Relaxed structures: P63/mmc MoS2(0001) on P31c Si3N4(10-10)

10 cells of MoS2(0001) on 2 of Si3N4(10-10), with [1-100] along [0001]; the film is strained by +2.1% and −2.4% in the plane and +0.7% along its normal. The learned potential PET-MAD placed the film on the substrate, for up to three pairs of terminations. DFT then relaxed up to 6 Å on each side of the interface, with the rest of the substrate held and the rest of the film rigid, and the same atoms of each slab alone.

The interface (40 Mo, 96 N, 80 S and 72 Si atoms), relaxed in r2SCAN+rVV10:
288
Lattice="5.6136 0 0 0 15.4883 0 0 0 56" pbc="T T F"
Si 5.57 0.753 6.548
Si 5.57 8.497 6.548
N 1.598 1.053 6.69
N 1.598 8.797 6.69
N 2.188 3.832 6.824
N 2.188 11.576 6.824
N 4.275 1.631 7.02
N 0.08 6.882 7.039
N 4.275 9.376 7.02
N 0.08 14.626 7.039
Si 2.639 2.337 7.172
Si 2.639 10.081 7.172
N 2.951 6.314 7.396
N 2.951 14.058 7.396
Si 1.681 7.311 7.65
Si 1.681 15.055 7.65
Si 2.659 4.718 8.139
Si 2.659 12.462 8.139
Si 4.455 6.425 8.159
Si 4.455 14.169 8.159
Si 4.406 1.581 8.838
N 4.346 4.861 8.835
Si 4.406 9.325 8.838
N 4.346 12.605 8.835
N 2.893 2.305 8.989
N 2.893 10.049 8.989
N 0.167 2.429 9.327
N 1.585 7.73 9.319
N 4.462 7.704 9.333
N 0.167 10.174 9.327
N 4.462 15.448 9.333
N 1.585 15.474 9.319
N 1.467 4.974 9.453
N 1.467 12.718 9.453
Si 5.582 4.106 9.764
Si 5.582 11.85 9.764
Si 1.6 1.611 9.851
Si 1.6 9.356 9.851
Si 1.617 6.413 10.403
Si 1.617 14.157 10.403
Si 4.442 7.4 11.006
Si 4.442 15.145 11.006
N 0.223 6.506 11.424
N 3.018 6.502 11.402
N 0.223 14.25 11.424
N 3.018 14.246 11.402
N 5.298 3.872 11.497
N 5.298 11.616 11.497
N 1.53 1.687 11.572
N 1.53 9.431 11.572
N 4.337 1.158 11.877
N 4.337 8.902 11.877
Si 5.612 2.301 12.148
Si 5.612 10.045 12.148
Si 5.612 5.221 12.532
Si 5.612 12.966 12.532
Si 2.806 1.349 12.697
Si 2.806 9.093 12.697
Si 2.806 6.173 13.081
Si 2.806 13.917 13.081
N 1.53 5.03 13.352
N 1.53 12.774 13.352
N 2.491 0 13.732
N 4.337 5.559 13.657
N 2.491 7.744 13.732
N 4.337 13.303 13.657
N 0.218 2.664 13.834
N 0.218 10.409 13.834
N 3.025 2.628 13.855
N 3.025 10.372 13.855
Si 1.64 3.558 14.268
Si 1.64 11.303 14.268
Si 4.447 2.557 14.846
Si 4.447 10.301 14.846
Si 2.806 0.222 15.418
Si 4.447 5.501 15.39
Si 2.806 7.966 15.418
Si 4.447 13.245 15.39
N 4.337 1.028 15.663
N 4.337 8.772 15.663
N 3.025 6.324 15.947
N 3.025 14.068 15.947
N 1.644 3.872 15.968
N 4.45 3.872 15.968
N 0.218 6.324 15.989
N 1.644 11.616 15.968
N 4.45 11.616 15.968
N 0.218 14.068 15.989
N 1.53 1.028 16.273
N 1.53 8.772 16.273
Si 5.612 0.222 16.517
Si 1.64 5.501 16.546
Si 5.612 7.966 16.517
Si 1.64 13.245 16.546
Si 1.64 2.557 17.089
Si 1.64 10.301 17.089
Si 4.447 3.558 17.667
Si 4.447 11.303 17.667
N 0.218 2.628 18.081
N 3.025 2.664 18.102
N 0.218 10.372 18.081
N 3.025 10.409 18.102
N 5.298 0 18.203
N 5.298 7.744 18.203
N 1.53 5.559 18.279
N 1.53 13.303 18.279
N 4.337 5.03 18.584
N 4.337 12.774 18.584
Si 5.612 6.173 18.854
Si 5.612 13.917 18.854
Si 5.612 1.349 19.238
Si 5.612 9.093 19.238
Si 2.806 5.221 19.404
Si 2.806 12.966 19.404
Si 2.806 2.301 19.788
Si 2.806 10.045 19.788
N 1.53 1.158 20.058
N 1.53 8.902 20.058
N 4.363 1.731 20.372
N 4.357 9.458 20.364
N 2.513 3.885 20.483
N 0.21 6.505 20.539
N 3.032 6.504 20.529
N 2.509 11.627 20.461
N 0.218 14.252 20.53
N 3.035 14.26 20.5
Si 1.635 7.401 20.948
Si 1.641 15.151 20.932
Si 4.425 14.172 21.521
Si 4.428 6.411 21.555
Si 4.431 1.64 22.101
Si 4.422 9.368 22.088
Si 2.781 4.117 22.216
Si 2.785 11.853 22.176
N 4.284 4.98 22.536
N 4.271 12.736 22.484
N 4.401 0.003 22.594
N 2.995 2.445 22.646
N 1.648 7.714 22.622
N 4.393 7.74 22.625
N 2.994 10.186 22.607
N 1.674 15.451 22.599
N 0.108 10.074 22.944
N 0.122 2.3 22.995
Si 1.635 9.338 23.131
N 1.539 12.608 23.087
Si 1.651 1.564 23.17
N 1.556 4.892 23.165
Si 5.488 4.719 23.84
Si 1.639 6.477 23.842
Si 5.48 12.479 23.762
Si 1.664 14.176 23.767
Si 4.454 7.356 24.308
Si 4.465 15.061 24.256
N 0.144 14.069 24.512
N 0.11 6.327 24.587
Si 5.488 10.083 24.741
Si 5.476 2.262 24.793
N 1.507 9.432 24.907
N 2.909 14.558 24.876
N 1.488 1.54 24.962
N 2.866 6.974 24.954
N 5.029 11.596 25.108
N 4.363 1.028 25.227
N 5.076 3.789 25.17
N 4.418 8.848 25.223
Si 2.748 0.635 25.571
Si 2.777 8.594 25.564
S 2.781 12.309 27.676
S 5.59 13.889 27.712
S 2.735 0.052 27.806
S 2.744 9.107 27.82
S 5.6 10.733 27.752
S 5.587 1.571 27.885
S 2.79 3.092 27.892
S 5.611 4.594 27.918
S 2.786 6.061 27.927
S 5.602 7.592 27.875
Mo 3.723 13.859 29.246
Mo 3.734 10.78 29.266
Mo 0.922 12.319 29.263
Mo 0.879 15.426 29.348
Mo 3.734 1.516 29.415
Mo 3.751 7.638 29.425
Mo 0.887 9.211 29.378
Mo 0.939 3.048 29.478
Mo 3.76 4.574 29.494
Mo 0.941 6.118 29.501
S 2.778 12.325 30.81
S 5.55 13.834 30.839
S 2.785 9.271 30.884
S 5.561 10.815 30.861
S 2.77 15.367 30.864
S 5.587 1.441 30.977
S 2.803 3.007 31.028
S 2.814 6.142 31.04
S 5.591 7.713 31
S 5.612 4.574 31.061
S 1.768 1.48 34.095
S 4.575 3.029 34.095
S 1.768 4.578 34.095
S 4.575 6.127 34.095
S 1.768 7.675 34.095
S 4.575 9.224 34.095
S 1.768 10.773 34.095
S 4.575 12.322 34.095
S 1.768 13.871 34.095
S 4.575 15.42 34.095
Mo 3.629 1.48 35.652
Mo 0.822 3.029 35.652
Mo 3.629 4.578 35.652
Mo 0.822 6.127 35.652
Mo 3.629 7.676 35.652
Mo 0.822 9.224 35.652
Mo 3.629 10.773 35.652
Mo 0.822 12.322 35.652
Mo 3.629 13.871 35.652
Mo 0.822 15.42 35.652
S 1.769 1.48 37.21
S 4.576 3.029 37.21
S 1.769 4.578 37.21
S 4.576 6.127 37.21
S 1.769 7.676 37.21
S 4.576 9.224 37.21
S 1.769 10.773 37.21
S 4.576 12.322 37.21
S 1.769 13.871 37.21
S 4.576 15.42 37.21
S 3.635 1.48 40.337
S 0.828 3.029 40.337
S 3.635 4.578 40.337
S 0.828 6.127 40.337
S 3.635 7.675 40.337
S 0.828 9.224 40.337
S 3.635 10.773 40.337
S 0.828 12.322 40.337
S 3.635 13.871 40.337
S 0.828 15.419 40.337
Mo 1.774 1.479 41.896
Mo 4.581 3.028 41.896
Mo 1.774 4.577 41.896
Mo 4.581 6.125 41.896
Mo 1.774 7.674 41.896
Mo 4.581 9.223 41.896
Mo 1.774 10.772 41.896
Mo 4.581 12.321 41.896
Mo 1.774 13.87 41.896
Mo 4.581 15.418 41.896
S 3.634 1.479 43.454
S 0.828 3.027 43.454
S 3.634 4.576 43.454
S 0.828 6.125 43.454
S 3.634 7.674 43.454
S 0.828 9.223 43.454
S 3.634 10.772 43.454
S 0.828 12.32 43.454
S 3.634 13.869 43.454
S 0.828 15.418 43.454
S 1.761 1.478 46.51
S 4.568 3.027 46.51
S 1.761 4.576 46.51
S 4.568 6.124 46.51
S 1.761 7.673 46.51
S 4.568 9.222 46.51
S 1.761 10.771 46.51
S 4.568 12.32 46.51
S 1.761 13.869 46.51
S 4.568 15.417 46.51
Mo 3.621 1.477 48.067
Mo 0.815 3.025 48.067
Mo 3.621 4.574 48.067
Mo 0.815 6.123 48.067
Mo 3.621 7.672 48.067
Mo 0.815 9.221 48.067
Mo 3.621 10.77 48.067
Mo 0.815 12.318 48.067
Mo 3.621 13.867 48.067
Mo 0.815 15.416 48.067
S 1.76 1.477 49.623
S 4.567 3.026 49.623
S 1.76 4.575 49.623
S 4.567 6.124 49.623
S 1.76 7.673 49.623
S 4.567 9.221 49.623
S 1.76 10.77 49.623
S 4.567 12.319 49.623
S 1.76 13.868 49.623
S 4.567 15.417 49.623

The strained slab of P63/mmc MoS2(0001) alone (40 Mo and 80 S atoms), relaxed in r2SCAN+rVV10:
120
Lattice="5.6136 0 0 0 15.4883 0 0 0 35.84" pbc="T T F"
S 5.611 1.478 7.084
S 2.804 3.026 7.083
S 5.61 4.575 7.083
S 2.804 6.124 7.083
S 5.611 7.673 7.084
S 2.804 9.222 7.084
S 5.611 10.77 7.084
S 2.804 12.319 7.084
S 5.611 13.869 7.084
S 2.804 15.418 7.084
Mo 3.75 1.477 8.64
Mo 0.943 3.026 8.64
Mo 3.749 4.574 8.64
Mo 0.943 6.123 8.64
Mo 3.75 7.672 8.64
Mo 0.943 9.221 8.64
Mo 3.75 10.77 8.641
Mo 0.943 12.319 8.64
Mo 3.75 13.868 8.64
Mo 0.943 15.417 8.64
S 5.609 1.478 10.195
S 2.802 3.027 10.196
S 5.608 4.576 10.196
S 2.802 6.124 10.195
S 5.609 7.673 10.195
S 2.802 9.222 10.195
S 5.61 10.771 10.195
S 2.802 12.32 10.196
S 5.609 13.869 10.195
S 2.802 15.418 10.196
S 1.825 1.486 13.229
S 4.632 3.035 13.229
S 1.825 4.584 13.229
S 4.632 6.133 13.229
S 1.825 7.681 13.229
S 4.632 9.23 13.229
S 1.825 10.779 13.229
S 4.632 12.328 13.229
S 1.825 13.877 13.229
S 4.632 15.426 13.229
Mo 3.686 1.486 14.786
Mo 0.879 3.035 14.786
Mo 3.686 4.584 14.786
Mo 0.879 6.133 14.786
Mo 3.686 7.682 14.786
Mo 0.879 9.23 14.786
Mo 3.686 10.779 14.786
Mo 0.879 12.328 14.786
Mo 3.686 13.877 14.786
Mo 0.879 15.426 14.786
S 1.826 1.486 16.343
S 4.633 3.035 16.343
S 1.826 4.584 16.343
S 4.633 6.133 16.343
S 1.826 7.682 16.343
S 4.633 9.23 16.343
S 1.826 10.779 16.343
S 4.633 12.328 16.343
S 1.826 13.877 16.343
S 4.633 15.426 16.343
S 3.692 1.486 19.471
S 0.885 3.035 19.471
S 3.692 4.584 19.471
S 0.885 6.133 19.471
S 3.692 7.681 19.471
S 0.885 9.23 19.471
S 3.692 10.779 19.471
S 0.885 12.328 19.471
S 3.692 13.877 19.471
S 0.885 15.425 19.471
Mo 1.831 1.485 21.029
Mo 4.638 3.034 21.029
Mo 1.831 4.582 21.029
Mo 4.638 6.131 21.029
Mo 1.831 7.68 21.029
Mo 4.638 9.229 21.029
Mo 1.831 10.778 21.029
Mo 4.638 12.327 21.029
Mo 1.831 13.876 21.029
Mo 4.638 15.424 21.029
S 3.691 1.485 22.587
S 0.884 3.034 22.587
S 3.691 4.582 22.587
S 0.884 6.131 22.587
S 3.691 7.68 22.587
S 0.884 9.229 22.587
S 3.691 10.778 22.587
S 0.884 12.326 22.587
S 3.691 13.875 22.587
S 0.884 15.424 22.587
S 1.818 1.484 25.643
S 4.625 3.033 25.643
S 1.818 4.582 25.643
S 4.625 6.13 25.643
S 1.818 7.679 25.643
S 4.625 9.228 25.643
S 1.818 10.777 25.643
S 4.625 12.326 25.643
S 1.818 13.875 25.643
S 4.625 15.423 25.643
Mo 3.678 1.483 27.2
Mo 0.872 3.031 27.2
Mo 3.678 4.58 27.2
Mo 0.872 6.129 27.2
Mo 3.678 7.678 27.2
Mo 0.872 9.227 27.2
Mo 3.678 10.776 27.2
Mo 0.872 12.324 27.2
Mo 3.678 13.873 27.2
Mo 0.872 15.422 27.2
S 1.817 1.483 28.757
S 4.624 3.032 28.757
S 1.817 4.581 28.757
S 4.624 6.13 28.757
S 1.817 7.679 28.757
S 4.624 9.227 28.757
S 1.817 10.776 28.757
S 4.624 12.325 28.757
S 1.817 13.874 28.757
S 4.624 15.423 28.757

The interface (40 Mo, 96 N, 80 S and 72 Si atoms), relaxed in r2SCAN+rVV10:
288
Lattice="5.6136 0 0 0 15.4883 0 0 0 60.48" pbc="T T F"
N 0.843 6.242 7.838
N 0.843 13.987 7.838
N 1.518 1.291 8.021
N 1.518 9.035 8.021
N 2.784 3.973 8.419
N 2.784 11.717 8.419
Si 0.678 0.008 8.529
Si 0.678 7.752 8.529
Si 1.839 5.329 8.721
Si 1.839 13.073 8.721
Si 1.753 2.566 9.03
Si 1.753 10.31 9.03
Si 4.159 3.574 9.688
Si 4.159 11.318 9.688
N 0.137 2.799 9.925
N 0.137 10.543 9.925
N 5.445 0 10.071
N 5.445 7.744 10.071
N 3.015 2.407 10.228
N 3.015 10.151 10.228
N 1.544 5.553 10.394
N 1.544 13.297 10.394
N 4.273 5.07 10.593
N 4.273 12.814 10.593
Si 5.596 6.179 10.848
Si 5.596 13.924 10.848
Si 5.58 1.431 11.116
Si 5.58 9.175 11.116
Si 2.796 5.232 11.511
Si 2.796 12.976 11.511
Si 2.785 2.238 11.878
Si 2.785 9.982 11.878
N 1.443 1.181 12.09
N 1.443 8.926 12.09
N 4.348 1.651 12.377
N 4.348 9.395 12.377
N 2.494 3.848 12.482
N 0.181 6.541 12.536
N 2.494 11.592 12.482
N 0.181 14.285 12.536
N 2.994 6.516 12.63
N 2.994 14.26 12.63
Si 1.587 7.454 12.992
Si 1.587 15.198 12.992
Si 4.447 6.429 13.578
Si 4.447 14.173 13.578
Si 4.447 1.629 14.121
Si 2.806 4.094 14.149
Si 4.447 9.373 14.121
Si 2.806 11.838 14.149
N 4.337 4.9 14.394
N 4.337 12.644 14.394
N 1.644 0 14.699
N 4.45 0 14.699
N 0.218 2.452 14.72
N 3.025 2.452 14.678
N 1.644 7.744 14.699
N 4.45 7.744 14.699
N 0.218 10.196 14.72
N 3.025 10.196 14.678
N 1.53 4.9 15.004
N 1.53 12.644 15.004
Si 5.612 4.094 15.249
Si 5.612 11.838 15.249
Si 1.64 1.629 15.277
Si 1.64 9.373 15.277
Si 1.64 6.429 15.82
Si 1.64 14.173 15.82
Si 4.447 7.431 16.399
Si 4.447 15.175 16.399
N 0.218 6.5 16.812
N 3.025 6.536 16.833
N 0.218 14.244 16.812
N 3.025 14.281 16.833
N 5.298 3.872 16.934
N 5.298 11.616 16.934
N 1.53 1.687 17.01
N 1.53 9.431 17.01
N 4.337 1.158 17.315
N 4.337 8.902 17.315
Si 5.612 2.301 17.585
Si 5.612 10.045 17.585
Si 5.612 5.221 17.97
Si 5.612 12.966 17.97
Si 2.806 1.349 18.135
Si 2.806 9.093 18.135
Si 2.806 6.173 18.519
Si 2.806 13.917 18.519
N 1.53 5.03 18.79
N 1.53 12.774 18.79
N 4.337 5.559 19.095
N 4.337 13.303 19.095
N 2.491 0 19.17
N 2.491 7.744 19.17
N 3.025 2.628 19.293
N 0.218 2.664 19.272
N 0.218 10.409 19.272
N 3.025 10.372 19.293
Si 1.64 3.558 19.706
Si 1.64 11.303 19.706
Si 4.447 2.557 20.284
Si 4.447 10.301 20.284
Si 4.447 5.501 20.828
Si 4.447 13.245 20.828
Si 2.806 0.222 20.856
Si 2.806 7.966 20.856
N 4.337 1.028 21.101
N 4.337 8.772 21.101
N 1.644 3.872 21.406
N 4.45 3.872 21.406
N 0.218 6.324 21.427
N 3.025 6.324 21.385
N 1.644 11.616 21.406
N 4.45 11.616 21.406
N 0.218 14.068 21.427
N 3.025 14.068 21.385
N 1.53 1.028 21.711
N 1.53 8.772 21.711
Si 5.612 0.222 21.955
Si 1.64 5.501 21.984
Si 5.612 7.966 21.955
Si 1.64 13.245 21.984
Si 1.608 2.566 22.522
Si 1.609 10.31 22.519
Si 4.37 3.583 23.115
Si 4.37 11.324 23.112
N 0.163 2.643 23.48
N 0.165 10.388 23.477
N 2.959 2.677 23.573
N 5.308 7.718 23.626
N 2.962 10.416 23.565
N 5.308 15.462 23.626
N 1.534 5.519 23.732
N 1.529 13.263 23.726
N 4.241 5.055 24.023
N 4.235 12.797 24.016
Si 5.586 6.11 24.233
Si 5.58 13.85 24.227
Si 5.586 1.356 24.6
Si 5.589 9.102 24.598
Si 2.763 5.307 24.993
Si 2.756 13.048 24.983
Si 2.774 2.311 25.259
Si 2.772 10.055 25.251
N 1.446 1.212 25.537
N 1.451 8.953 25.528
N 4.325 1.665 25.713
N 4.33 9.422 25.707
N 0.203 6.279 25.886
N 0.199 14.007 25.879
N 2.645 3.876 26.05
N 2.617 11.619 26.031
N 2.929 6.675 26.186
N 2.924 14.415 26.172
Si 1.339 7.456 26.437
Si 1.334 15.187 26.43
Si 4.547 6.457 27.073
Si 4.538 14.183 27.061
Si 4.666 1.463 27.381
Si 4.638 9.213 27.378
Si 3.504 3.908 27.579
Si 3.449 11.636 27.57
N 5.587 0.091 27.671
N 5.584 7.859 27.68
N 4.296 5.208 28.112
N 4.262 12.929 28.089
N 3.628 10.128 28.242
N 3.718 2.414 28.273
S 5.194 0.474 31.03
S 2.368 2.009 31.026
S 5.205 3.558 31.009
S 2.384 5.102 30.985
S 5.212 6.662 30.985
S 2.4 8.215 30.965
S 5.225 9.771 30.992
S 2.393 11.333 30.993
S 5.218 12.873 31.021
S 2.392 14.419 31.007
Mo 3.346 6.665 32.527
Mo 0.545 8.214 32.539
Mo 3.351 9.765 32.526
Mo 3.335 0.472 32.576
Mo 0.525 2.022 32.586
Mo 3.339 3.567 32.554
Mo 0.532 5.117 32.553
Mo 0.543 11.316 32.562
Mo 3.35 12.866 32.558
Mo 0.537 14.412 32.58
S 5.194 0.47 34.138
S 2.393 2.029 34.13
S 5.191 3.583 34.123
S 2.396 5.128 34.098
S 5.198 6.673 34.096
S 2.406 8.215 34.084
S 5.202 9.755 34.098
S 2.409 11.303 34.103
S 5.204 12.855 34.127
S 2.399 14.404 34.127
S 3.368 0.47 37.219
S 0.561 2.019 37.219
S 3.368 3.568 37.219
S 0.561 5.117 37.219
S 3.368 6.666 37.219
S 0.561 8.215 37.219
S 3.368 9.763 37.219
S 0.561 11.312 37.219
S 3.368 12.861 37.219
S 0.561 14.41 37.219
Mo 5.228 0.471 38.776
Mo 2.422 2.019 38.776
Mo 5.228 3.568 38.776
Mo 2.422 5.117 38.776
Mo 5.228 6.666 38.776
Mo 2.422 8.215 38.776
Mo 5.228 9.764 38.776
Mo 2.422 11.312 38.776
Mo 5.228 12.861 38.776
Mo 2.422 14.41 38.776
S 3.369 0.471 40.334
S 0.562 2.019 40.334
S 3.369 3.568 40.334
S 0.562 5.117 40.334
S 3.369 6.666 40.334
S 0.562 8.215 40.334
S 3.369 9.764 40.334
S 0.562 11.312 40.334
S 3.369 12.861 40.334
S 0.562 14.41 40.334
S 5.234 0.47 43.462
S 2.427 2.019 43.462
S 5.234 3.568 43.462
S 2.427 5.117 43.462
S 5.234 6.666 43.462
S 2.427 8.214 43.462
S 5.234 9.763 43.462
S 2.427 11.312 43.462
S 5.234 12.861 43.462
S 2.427 14.41 43.462
Mo 3.373 0.469 45.02
Mo 0.566 2.018 45.02
Mo 3.373 3.567 45.02
Mo 0.566 5.116 45.02
Mo 3.373 6.665 45.02
Mo 0.566 8.213 45.02
Mo 3.373 9.762 45.02
Mo 0.566 11.311 45.02
Mo 3.373 12.86 45.02
Mo 0.566 14.409 45.02
S 5.234 0.469 46.578
S 2.427 2.018 46.578
S 5.234 3.567 46.578
S 2.427 5.116 46.578
S 5.234 6.664 46.578
S 2.427 8.213 46.578
S 5.234 9.762 46.578
S 2.427 11.311 46.578
S 5.234 12.86 46.578
S 2.427 14.409 46.578
S 3.361 0.468 49.634
S 0.554 2.017 49.634
S 3.361 3.566 49.634
S 0.554 5.115 49.634
S 3.361 6.664 49.634
S 0.554 8.213 49.634
S 3.361 9.761 49.634
S 0.554 11.31 49.634
S 3.361 12.859 49.634
S 0.554 14.408 49.634
Mo 5.221 0.467 51.191
Mo 2.414 2.016 51.191
Mo 5.221 3.565 51.191
Mo 2.414 5.114 51.191
Mo 5.221 6.662 51.191
Mo 2.414 8.211 51.191
Mo 5.221 9.76 51.191
Mo 2.414 11.309 51.191
Mo 5.221 12.858 51.191
Mo 2.414 14.407 51.191
S 3.36 0.468 52.748
S 0.553 2.016 52.748
S 3.36 3.565 52.748
S 0.553 5.114 52.748
S 3.36 6.663 52.748
S 0.553 8.212 52.748
S 3.36 9.761 52.748
S 0.553 11.309 52.748
S 3.36 12.858 52.748
S 0.553 14.407 52.748
